Relaxed surfaces of Nb3LiMg2B12 (P6/mmm)

Miller indices refer to the conventional cell with roughly a = 5.3 Å, c = 7.0 Å. A slab's termination, or an adsorbate's site, needn't be the most stable one. Unless it was free, the lattice is the bulk crystal's, which may come from another functional.

A (0001) slab (48 B, 4 Li, 8 Mg and 12 Nb atoms), relaxed in r2SCAN:
72
Lattice="5.2546 0 0 0 9.1013 0 0 0 28.8687" pbc="T T F"
Mg 2.627 1.485 7.595
Mg 2.627 7.616 7.595
Li 2.627 4.551 7.803
B 0.865 1.518 9.247
B 4.389 1.518 9.247
B 1.738 3.037 9.209
B 3.517 3.037 9.209
B 0.867 4.551 9.224
B 4.387 4.551 9.224
B 1.738 6.065 9.209
B 3.517 6.065 9.209
B 0.865 7.583 9.247
B 4.389 7.583 9.247
B 1.733 0 9.266
B 3.522 0 9.266
Nb 0 0 10.928
Nb 2.627 1.526 10.918
Nb 0 3.04 10.903
Nb 2.627 4.551 10.917
Nb 0 6.061 10.903
Nb 2.627 7.575 10.918
B 1.751 0 12.622
B 3.504 0 12.622
B 0.876 1.52 12.623
B 4.378 1.52 12.623
B 1.751 3.035 12.618
B 3.504 3.035 12.618
B 0.876 4.551 12.619
B 4.378 4.551 12.619
B 1.751 6.066 12.618
B 3.504 6.066 12.618
B 0.876 7.581 12.623
B 4.378 7.581 12.623
Li 0 0 14.43
Mg 2.627 1.517 14.436
Mg 0 3.033 14.433
Li 2.627 4.551 14.438
Mg 0 6.068 14.433
Mg 2.627 7.584 14.436
B 1.751 0 16.25
B 3.503 0 16.25
B 1.751 3.031 16.246
B 3.504 3.031 16.246
B 0.876 4.551 16.247
B 4.378 4.551 16.247
B 1.751 6.071 16.246
B 3.504 6.071 16.246
B 0.877 1.515 16.251
B 4.378 1.515 16.251
B 0.877 7.586 16.251
B 4.378 7.586 16.251
Nb 2.627 4.551 17.941
Nb 0 0 17.952
Nb 2.627 1.511 17.965
Nb 0 3.024 17.951
Nb 0 6.077 17.951
Nb 2.627 7.591 17.965
B 1.76 0 19.644
B 3.495 0 19.644
B 1.762 3.033 19.622
B 3.493 3.033 19.622
B 0.895 4.551 19.603
B 4.36 4.551 19.603
B 1.762 6.068 19.622
B 3.493 6.068 19.622
B 0.889 1.514 19.66
B 4.365 1.514 19.66
B 0.889 7.587 19.66
B 4.365 7.587 19.66
Li 0 0 21.065
Mg 0 3.065 21.274
Mg 0 6.036 21.274

A (0001) slab (24 B, 2 Li, 4 Mg and 6 Nb atoms), relaxed in r2SCAN with the first 18 atoms held:
36
Lattice="5.2546 0 0 -2.6273 4.5506 0 0 0 27.0538" pbc="T T F"
Nb 0 0 10.912
Nb 2.627 1.517 10.912
Nb 0 3.034 10.912
B 1.751 0 12.619
B 3.504 0 12.619
B -0.876 1.516 12.619
B 0.876 1.516 12.619
B -1.752 3.034 12.619
B 1.752 3.034 12.619
Li 0 0 14.434
Mg 2.627 1.517 14.434
Mg 0 3.034 14.434
B 1.751 0 16.249
B 3.504 0 16.249
B -0.876 1.516 16.249
B 0.876 1.516 16.249
B -1.752 3.034 16.249
B 1.752 3.034 16.249
Mg 2.627 1.517 7.416
Mg 0 3.034 7.416
Li 0 0 7.687
B 1.749 0 9.207
B 3.506 0 9.207
B -0.874 1.515 9.207
B 0.874 1.515 9.207
B -1.753 3.036 9.207
B 1.753 3.036 9.207
Nb 0 0 17.929
Nb 2.627 1.517 17.944
Nb 0 3.034 17.944
B 1.75 0 19.59
B 3.505 0 19.59
B -0.875 1.515 19.59
B 0.875 1.515 19.59
B -1.752 3.035 19.59
B 1.752 3.035 19.59
